Relaxed structures from a DFT study of the N vacancy at the threading edge (a-type) dislocation in AlN (P63mc)

They can include metastable forms and reference structures, such as a clean host or a free molecule. Learned potentials proposed many of the starting structures, and made any amorphous part.

The defect in the dipole's cell (Al340N339, charge +3), relaxed in r2SCAN:
679
Lattice="26.4386 0 -0.0002 1.6211 26.9622 -0.0001 0 0 9.9566" pbc="T T T"
Al 21.188 19.125 0.014
Al 26.26 19.256 0.01
Al 18.159 19.409 0.009
Al 15.137 19.556 0.001
Al 23.855 21.785 0.017
Al 16.922 22.168 0.008
Al 22.115 24.498 0.002
Al 18.733 24.708 0.001
Al 20.037 22.071 0.078
N 9.005 9.059 1.816
N 18.881 0.207 1.907
N 22.149 0.15 1.904
N 25.429 0.209 1.902
N 2.32 0.373 1.9
N 15.574 0.376 1.905
N 5.656 0.558 1.9
N 8.959 0.649 1.902
N 12.254 0.568 1.903
N 20.543 2.822 1.897
N 23.777 2.813 1.896
N 0.603 2.893 1.896
N 17.294 2.917 1.899
N 3.919 3.059 1.897
N 13.996 3.091 1.9
N 7.285 3.277 1.9
N 10.64 3.301 1.902
N 18.991 5.527 1.893
N 22.173 5.469 1.891
N 25.361 5.493 1.891
N 2.143 5.606 1.895
N 15.784 5.662 1.898
N 5.434 5.821 1.902
N 12.5 5.883 1.905
N 8.989 6.242 1.928
N 20.663 8.187 1.883
N 23.728 8.158 1.883
N 26.786 8.237 1.882
N 17.626 8.312 1.884
N 3.351 8.422 1.878
N 14.647 8.506 1.879
N 6.234 8.714 1.854
N 11.785 8.784 1.852
N 22.212 10.863 1.877
N 25.2 10.893 1.877
N 19.24 10.982 1.879
N 1.71 11.076 1.877
N 16.309 11.193 1.88
N 4.61 11.345 1.871
N 13.405 11.418 1.87
N 7.503 11.612 1.854
N 10.501 11.637 1.853
N 23.701 13.54 1.873
N 20.768 13.625 1.874
N 26.617 13.712 1.875
N 17.871 13.888 1.885
N 3.071 14.004 1.882
N 14.947 14.09 1.879
N 6.002 14.227 1.87
N 9.002 14.315 1.866
N 12.007 14.266 1.869
N 22.281 16.235 1.867
N 25.095 16.326 1.876
N 19.445 16.572 1.886
N 1.513 16.665 1.893
N 16.505 16.771 1.888
N 4.471 16.87 1.88
N 13.535 16.921 1.88
N 7.482 16.979 1.875
N 10.517 16.995 1.876
N 21.283 19.209 1.896
N 26.185 19.274 1.904
N 18.186 19.437 1.893
N 2.831 19.504 1.879
N 5.891 19.617 1.883
N 15.153 19.566 1.892
N 8.985 19.671 1.884
N 12.08 19.652 1.886
N 23.77 21.667 1.949
N 20.284 21.913 1.92
N 27.24 21.968 1.908
N 16.974 22.135 1.914
N 4.119 22.177 1.899
N 7.353 22.288 1.894
N 10.555 22.319 1.894
N 13.752 22.266 1.9
N 22.111 24.445 1.919
N 25.421 24.462 1.911
N 18.776 24.629 1.912
N 2.34 24.657 1.903
N 5.666 24.841 1.899
N 15.463 24.827 1.907
N 8.943 24.945 1.898
N 12.196 24.941 1.901
Al 18.9 2.03 2.479
Al 22.158 1.972 2.478
Al 25.423 2.025 2.476
Al 2.293 2.176 2.476
Al 15.609 2.188 2.479
Al 5.634 2.365 2.476
Al 12.284 2.383 2.478
Al 8.965 2.469 2.476
Al 20.568 4.626 2.477
Al 23.772 4.615 2.477
Al 0.557 4.692 2.477
Al 17.357 4.722 2.478
Al 3.828 4.851 2.479
Al 14.099 4.89 2.479
Al 7.176 5.067 2.502
Al 10.737 5.103 2.494
Al 19.102 7.323 2.48
Al 22.187 7.262 2.479
Al 25.284 7.285 2.479
Al 1.92 7.395 2.481
Al 16.056 7.457 2.481
Al 4.925 7.589 2.481
Al 13.08 7.65 2.481
Al 7.767 7.903 2.482
Al 10.278 7.953 2.49
Al 23.715 9.936 2.481
Al 20.691 9.969 2.481
Al 26.731 10.019 2.48
Al 17.705 10.104 2.48
Al 3.253 10.213 2.476
Al 14.771 10.305 2.476
Al 6.152 10.493 2.469
Al 11.877 10.555 2.47
Al 9.01 10.758 2.467
Al 22.211 12.619 2.485
Al 25.208 12.65 2.484
Al 19.239 12.756 2.482
Al 1.719 12.852 2.478
Al 16.331 12.989 2.478
Al 4.617 13.13 2.474
Al 13.417 13.202 2.474
Al 7.528 13.361 2.473
Al 10.493 13.385 2.473
Al 23.714 15.258 2.496
Al 20.739 15.364 2.477
Al 26.66 15.453 2.478
Al 17.882 15.677 2.487
Al 3.085 15.789 2.484
Al 14.959 15.878 2.48
Al 6.017 15.999 2.476
Al 12.003 16.037 2.476
Al 9.006 16.083 2.475
Al 19.529 18.355 2.47
Al 1.469 18.455 2.473
Al 16.595 18.557 2.488
Al 4.417 18.652 2.478
Al 13.58 18.703 2.48
Al 7.459 18.759 2.475
Al 10.526 18.775 2.476
Al 21.894 20.961 2.495
Al 25.662 21.028 2.496
Al 18.506 21.192 2.517
Al 2.555 21.272 2.477
Al 15.302 21.348 2.487
Al 5.78 21.4 2.475
Al 12.131 21.438 2.479
Al 8.964 21.457 2.476
Al 23.773 23.596 2.475
Al 20.395 23.755 2.5
Al 27.158 23.784 2.474
Al 17.056 23.936 2.49
Al 4.056 23.97 2.477
Al 7.331 24.081 2.476
Al 10.565 24.113 2.478
Al 13.794 24.062 2.482
Al 22.129 26.3 2.482
Al 25.419 26.309 2.478
Al 2.314 26.468 2.476
Al 18.81 26.454 2.485
Al 5.648 26.642 2.475
Al 15.491 26.635 2.481
Al 8.945 26.75 2.476
Al 12.209 26.748 2.477
Al 22.158 17.833 2.628
Al 25.288 17.922 2.637
N 7.733 7.822 4.338
N 10.307 7.851 4.339
N 9.014 10.729 4.325
N 7.537 13.344 4.35
N 10.489 13.367 4.349
N 20.746 15.386 4.35
N 19.546 18.325 4.344
N 18.9 2.041 4.389
N 22.157 1.984 4.388
N 25.424 2.046 4.386
N 2.293 2.203 4.386
N 15.612 2.205 4.39
N 5.638 2.392 4.391
N 12.284 2.403 4.393
N 8.966 2.49 4.392
N 20.571 4.637 4.381
N 23.771 4.629 4.38
N 0.552 4.711 4.38
N 17.363 4.732 4.383
N 3.823 4.874 4.384
N 14.107 4.906 4.387
N 7.198 5.104 4.391
N 10.73 5.128 4.394
N 19.11 7.323 4.372
N 22.188 7.268 4.372
N 25.278 7.292 4.371
N 1.905 7.394 4.368
N 16.075 7.445 4.369
N 4.895 7.568 4.36
N 13.116 7.62 4.362
N 23.716 9.942 4.368
N 20.69 9.969 4.368
N 26.734 10.018 4.366
N 17.703 10.093 4.368
N 3.258 10.2 4.364
N 14.77 10.285 4.366
N 6.157 10.468 4.352
N 11.876 10.526 4.351
N 22.208 12.631 4.367
N 25.218 12.659 4.367
N 1.731 12.847 4.365
N 19.232 12.751 4.366
N 16.323 12.971 4.369
N 4.63 13.112 4.363
N 13.408 13.183 4.362
N 23.722 15.279 4.357
N 26.652 15.481 4.357
N 17.881 15.659 4.376
N 3.088 15.774 4.372
N 14.958 15.863 4.371
N 6.022 15.987 4.363
N 12 16.027 4.364
N 9.007 16.074 4.36
N 22.325 17.955 4.417
N 25.063 18.062 4.424
N 1.429 18.428 4.354
N 16.61 18.548 4.382
N 4.403 18.643 4.372
N 13.589 18.699 4.377
N 7.454 18.757 4.371
N 10.527 18.774 4.372
N 21.933 20.877 4.444
N 25.624 20.996 4.43
N 18.578 21.187 4.429
N 2.521 21.264 4.396
N 5.764 21.408 4.385
N 12.142 21.446 4.385
N 15.333 21.353 4.398
N 8.961 21.466 4.382
N 23.777 23.618 4.392
N 20.405 23.735 4.412
N 27.15 23.803 4.391
N 17.075 23.942 4.402
N 4.046 23.988 4.39
N 7.328 24.099 4.386
N 10.569 24.128 4.387
N 13.804 24.075 4.392
N 22.126 26.305 4.398
N 25.422 26.327 4.393
N 2.313 26.494 4.389
N 18.814 26.461 4.398
N 5.648 26.668 4.389
N 15.496 26.652 4.394
N 8.947 26.771 4.389
N 12.211 26.766 4.391
Al 5.428 5.83 4.939
Al 12.513 5.89 4.937
Al 9 6.299 4.86
Al 9.009 8.998 4.936
Al 22.153 0.193 4.969
Al 18.874 0.251 4.971
Al 25.445 0.258 4.966
Al 2.334 0.417 4.965
Al 15.561 0.415 4.969
Al 5.664 0.591 4.963
Al 12.246 0.598 4.965
Al 8.958 0.675 4.963
Al 23.782 2.843 4.964
Al 0.61 2.927 4.962
Al 17.29 2.947 4.964
Al 20.542 2.851 4.965
Al 3.925 3.092 4.959
Al 13.991 3.121 4.961
Al 7.288 3.311 4.953
Al 10.638 3.327 4.954
Al 18.994 5.538 4.961
Al 22.174 5.482 4.962
Al 25.361 5.507 4.961
Al 2.139 5.619 4.956
Al 15.792 5.671 4.956
Al 20.661 8.18 4.966
Al 23.728 8.153 4.966
Al 26.788 8.228 4.965
Al 17.625 8.297 4.965
Al 3.351 8.403 4.963
Al 14.651 8.483 4.963
Al 6.242 8.678 4.952
Al 11.779 8.742 4.952
Al 22.207 10.844 4.972
Al 25.21 10.872 4.972
Al 1.731 11.047 4.967
Al 19.225 10.956 4.969
Al 16.292 11.161 4.966
Al 4.634 11.312 4.961
Al 13.389 11.387 4.962
Al 7.523 11.577 4.957
Al 10.492 11.603 4.957
Al 23.708 13.507 4.984
Al 20.744 13.595 4.975
Al 26.65 13.678 4.976
Al 17.838 13.844 4.971
Al 3.11 13.963 4.969
Al 14.922 14.058 4.967
Al 6.03 14.199 4.964
Al 11.992 14.241 4.963
Al 9.008 14.295 4.96
Al 22.257 16.156 4.995
Al 25.136 16.241 5.012
Al 19.398 16.517 4.981
Al 1.568 16.62 4.979
Al 16.475 16.738 4.976
Al 4.503 16.845 4.971
Al 13.518 16.901 4.971
Al 7.495 16.966 4.966
Al 10.515 16.983 4.966
Al 21.044 19.191 4.981
Al 26.358 19.286 4.997
Al 18.156 19.396 4.99
Al 2.854 19.482 4.978
Al 5.902 19.616 4.971
Al 15.139 19.556 4.98
Al 8.987 19.672 4.968
Al 12.075 19.651 4.971
Al 23.849 21.848 4.995
Al 20.272 21.969 5.025
Al 27.293 22.04 4.989
Al 4.135 22.205 4.974
Al 16.961 22.159 4.991
Al 7.359 22.307 4.969
Al 10.554 22.334 4.969
Al 13.745 22.282 4.975
Al 22.11 24.51 4.981
Al 25.45 24.536 4.974
Al 2.363 24.711 4.971
Al 18.757 24.675 4.983
Al 5.678 24.876 4.968
Al 15.45 24.859 4.975
Al 8.947 24.971 4.967
Al 12.19 24.966 4.969
Al 23.658 18.861 5.225
N 6.235 8.713 6.832
N 11.785 8.784 6.83
N 9.005 9.059 6.794
N 4.612 11.342 6.85
N 13.404 11.417 6.848
N 7.504 11.611 6.832
N 10.501 11.636 6.831
N 6.006 14.225 6.849
N 9.003 14.314 6.844
N 12.006 14.265 6.848
N 22.252 16.167 6.825
N 21.035 19.202 6.833
N 18.882 0.211 6.886
N 22.15 0.155 6.883
N 25.432 0.215 6.881
N 2.322 0.376 6.878
N 15.574 0.377 6.883
N 5.657 0.559 6.878
N 8.959 0.649 6.88
N 12.255 0.568 6.881
N 20.543 2.824 6.875
N 23.778 2.815 6.874
N 0.604 2.895 6.875
N 17.294 2.918 6.878
N 3.92 3.06 6.876
N 13.996 3.091 6.878
N 7.285 3.278 6.879
N 10.64 3.3 6.88
N 18.991 5.528 6.871
N 22.173 5.47 6.869
N 25.361 5.494 6.869
N 2.144 5.606 6.873
N 15.784 5.662 6.876
N 5.434 5.821 6.88
N 12.5 5.883 6.883
N 8.989 6.242 6.906
N 20.663 8.187 6.862
N 23.728 8.159 6.861
N 26.786 8.236 6.86
N 17.625 8.31 6.862
N 3.352 8.421 6.856
N 14.646 8.505 6.857
N 22.211 10.863 6.856
N 25.201 10.893 6.855
N 19.237 10.978 6.857
N 1.713 11.073 6.856
N 16.307 11.191 6.859
N 23.704 13.54 6.854
N 20.756 13.618 6.853
N 26.63 13.709 6.858
N 17.863 13.882 6.864
N 3.08 13.998 6.86
N 14.943 14.087 6.857
N 25.134 16.275 6.855
N 19.425 16.565 6.879
N 1.536 16.657 6.873
N 16.492 16.766 6.866
N 4.483 16.866 6.858
N 13.53 16.92 6.859
N 7.486 16.979 6.854
N 10.517 16.995 6.854
N 26.362 19.283 6.854
N 18.139 19.423 6.877
N 2.862 19.492 6.864
N 5.902 19.617 6.862
N 15.137 19.565 6.87
N 8.987 19.672 6.862
N 12.076 19.653 6.864
N 23.813 21.762 6.875
N 20.314 21.916 6.936
N 27.272 21.995 6.888
N 16.976 22.136 6.891
N 4.126 22.18 6.876
N 7.355 22.289 6.872
N 10.555 22.319 6.872
N 13.751 22.267 6.878
N 22.116 24.459 6.901
N 25.431 24.481 6.892
N 18.78 24.629 6.896
N 2.345 24.666 6.882
N 5.667 24.843 6.877
N 15.464 24.827 6.885
N 8.944 24.946 6.877
N 12.196 24.941 6.879
N 23.657 18.898 7.04
Al 6.153 10.492 7.448
Al 11.876 10.555 7.449
Al 9.011 10.757 7.445
Al 22.164 17.867 7.405
Al 25.204 17.993 7.448
Al 21.948 20.885 7.365
Al 25.704 21.019 7.418
Al 18.527 21.189 7.447
Al 18.9 2.031 7.457
Al 22.158 1.974 7.456
Al 25.425 2.028 7.455
Al 2.294 2.178 7.455
Al 15.609 2.189 7.456
Al 5.634 2.365 7.455
Al 12.284 2.383 7.455
Al 8.965 2.469 7.455
Al 20.568 4.628 7.455
Al 23.772 4.616 7.455
Al 0.557 4.693 7.455
Al 17.357 4.722 7.456
Al 3.828 4.851 7.457
Al 14.098 4.89 7.457
Al 7.176 5.067 7.48
Al 10.737 5.103 7.473
Al 19.102 7.323 7.459
Al 22.187 7.262 7.457
Al 25.284 7.286 7.458
Al 1.92 7.395 7.459
Al 16.056 7.456 7.46
Al 4.926 7.588 7.46
Al 13.08 7.649 7.46
Al 7.767 7.902 7.461
Al 10.278 7.953 7.468
Al 23.716 9.938 7.459
Al 20.69 9.969 7.459
Al 26.732 10.019 7.459
Al 17.703 10.102 7.459
Al 3.255 10.212 7.455
Al 14.77 10.304 7.454
Al 22.209 12.623 7.462
Al 25.212 12.653 7.463
Al 1.724 12.85 7.46
Al 19.234 12.751 7.461
Al 16.327 12.986 7.458
Al 4.621 13.127 7.453
Al 13.415 13.201 7.452
Al 7.53 13.36 7.452
Al 10.493 13.384 7.452
Al 23.715 15.268 7.484
Al 20.732 15.359 7.476
Al 26.668 15.46 7.479
Al 17.872 15.673 7.465
Al 3.094 15.785 7.461
Al 14.953 15.875 7.458
Al 6.023 15.996 7.456
Al 12.001 16.036 7.455
Al 9.008 16.082 7.453
Al 19.5 18.362 7.488
Al 1.483 18.451 7.482
Al 4.432 18.648 7.459
Al 16.575 18.555 7.467
Al 13.573 18.703 7.459
Al 7.464 18.758 7.454
Al 10.525 18.775 7.455
Al 2.566 21.265 7.452
Al 15.304 21.348 7.458
Al 5.783 21.4 7.453
Al 12.131 21.439 7.456
Al 8.965 21.457 7.454
Al 23.782 23.602 7.46
Al 20.401 23.739 7.462
Al 27.165 23.796 7.459
Al 17.06 23.934 7.462
Al 4.057 23.971 7.455
Al 7.331 24.082 7.454
Al 10.566 24.114 7.456
Al 13.795 24.063 7.459
Al 22.129 26.303 7.46
Al 25.422 26.316 7.457
Al 2.316 26.473 7.456
Al 18.811 26.453 7.456
Al 5.648 26.643 7.454
Al 15.492 26.636 7.457
Al 12.209 26.749 7.455
Al 8.945 26.75 7.454
Al 23.575 19.154 8.976
N 19.11 7.323 9.35
N 25.278 7.291 9.349
N 1.905 7.394 9.346
N 16.075 7.446 9.348
N 4.894 7.569 9.339
N 13.116 7.621 9.34
N 7.733 7.822 9.317
N 10.307 7.852 9.318
N 23.716 9.942 9.346
N 20.69 9.969 9.346
N 26.734 10.018 9.345
N 17.703 10.092 9.347
N 3.256 10.202 9.343
N 14.771 10.286 9.344
N 6.155 10.469 9.331
N 11.876 10.526 9.329
N 9.013 10.73 9.303
N 22.21 12.629 9.344
N 19.232 12.75 9.347
N 25.216 12.659 9.344
N 1.724 12.854 9.347
N 16.325 12.973 9.349
N 4.627 13.114 9.342
N 13.409 13.184 9.341
N 7.536 13.344 9.328
N 10.489 13.367 9.328
N 6.019 15.987 9.343
N 12 16.026 9.342
N 9.006 16.074 9.339
N 22.288 17.89 9.257
N 25.035 18.091 9.317
N 22.347 20.646 9.289
N 18.902 2.042 9.368
N 22.157 1.982 9.367
N 25.424 2.044 9.365
N 2.293 2.202 9.365
N 15.61 2.21 9.368
N 5.638 2.392 9.369
N 12.283 2.405 9.371
N 8.966 2.49 9.37
N 20.571 4.637 9.359
N 23.77 4.628 9.358
N 0.552 4.71 9.359
N 17.364 4.733 9.361
N 3.823 4.874 9.363
N 14.106 4.907 9.365
N 7.197 5.105 9.369
N 10.729 5.129 9.372
N 22.188 7.268 9.35
N 23.721 15.282 9.352
N 20.749 15.377 9.354
N 26.63 15.498 9.362
N 17.885 15.667 9.355
N 3.081 15.777 9.352
N 14.959 15.864 9.351
N 1.408 18.443 9.381
N 19.571 18.367 9.391
N 4.398 18.644 9.355
N 16.612 18.55 9.366
N 13.587 18.698 9.357
N 7.452 18.757 9.351
N 10.526 18.774 9.351
N 25.615 20.985 9.368
N 18.524 21.199 9.381
N 2.525 21.269 9.372
N 5.763 21.408 9.364
N 12.137 21.446 9.363
N 15.318 21.353 9.372
N 8.96 21.466 9.36
N 23.774 23.589 9.398
N 20.392 23.748 9.388
N 27.148 23.795 9.376
N 17.066 23.949 9.381
N 4.046 23.988 9.368
N 7.327 24.099 9.365
N 10.567 24.128 9.365
N 13.801 24.076 9.371
N 22.125 26.298 9.38
N 25.42 26.321 9.375
N 2.312 26.491 9.369
N 18.81 26.477 9.372
N 5.647 26.668 9.367
N 15.494 26.656 9.372
N 8.946 26.771 9.367
N 12.21 26.767 9.369
Al 9 6.299 9.838
Al 22.153 0.19 9.947
Al 18.876 0.252 9.949
Al 25.443 0.255 9.944
Al 2.333 0.415 9.943
Al 15.557 0.424 9.947
Al 5.663 0.591 9.941
Al 12.244 0.6 9.944
Al 8.958 0.676 9.941
Al 23.782 2.842 9.942
Al 0.61 2.926 9.94
Al 17.29 2.948 9.942
Al 20.543 2.851 9.943
Al 3.924 3.092 9.937
Al 13.99 3.123 9.939
Al 7.287 3.311 9.931
Al 10.637 3.328 9.932
Al 18.994 5.539 9.939
Al 22.174 5.482 9.941
Al 25.361 5.507 9.939
Al 2.139 5.619 9.934
Al 15.792 5.671 9.934
Al 5.428 5.831 9.917
Al 12.513 5.891 9.915
Al 20.661 8.18 9.944
Al 23.728 8.153 9.944
Al 26.787 8.228 9.943
Al 17.625 8.298 9.943
Al 3.35 8.405 9.941
Al 14.651 8.484 9.941
Al 6.242 8.678 9.93
Al 11.779 8.742 9.931
Al 9.009 8.998 9.915
Al 22.208 10.845 9.948
Al 25.209 10.874 9.948
Al 19.226 10.956 9.947
Al 1.727 11.052 9.945
Al 16.293 11.162 9.944
Al 4.633 11.313 9.94
Al 13.39 11.388 9.94
Al 7.522 11.577 9.935
Al 10.492 11.603 9.936
Al 26.637 13.694 9.947
Al 17.843 13.848 9.948
Al 3.105 13.967 9.946
Al 14.923 14.059 9.946
Al 6.027 14.199 9.942
Al 11.991 14.241 9.942
Al 9.007 14.295 9.939
Al 22.266 16.211 9.94
Al 25.101 16.34 9.943
Al 19.409 16.528 9.946
Al 4.497 16.846 9.948
Al 13.518 16.901 9.949
Al 7.493 16.966 9.944
Al 10.514 16.983 9.945
Al 2.841 19.489 9.949
Al 5.898 19.616 9.949
Al 8.985 19.672 9.947
Al 12.073 19.651 9.95
Al 27.278 22.018 9.949
Al 7.357 22.307 9.947
Al 10.552 22.334 9.948
Al 25.444 24.525 9.949
Al 2.36 24.706 9.948
Al 5.677 24.876 9.946
Al 8.946 24.971 9.945
Al 12.188 24.967 9.947
Al 23.707 13.516 9.955
Al 20.748 13.595 9.951
Al 1.555 16.628 9.951
Al 16.478 16.74 9.954
Al 4.132 22.205 9.95
Al 13.736 22.283 9.953
Al 15.442 24.865 9.953
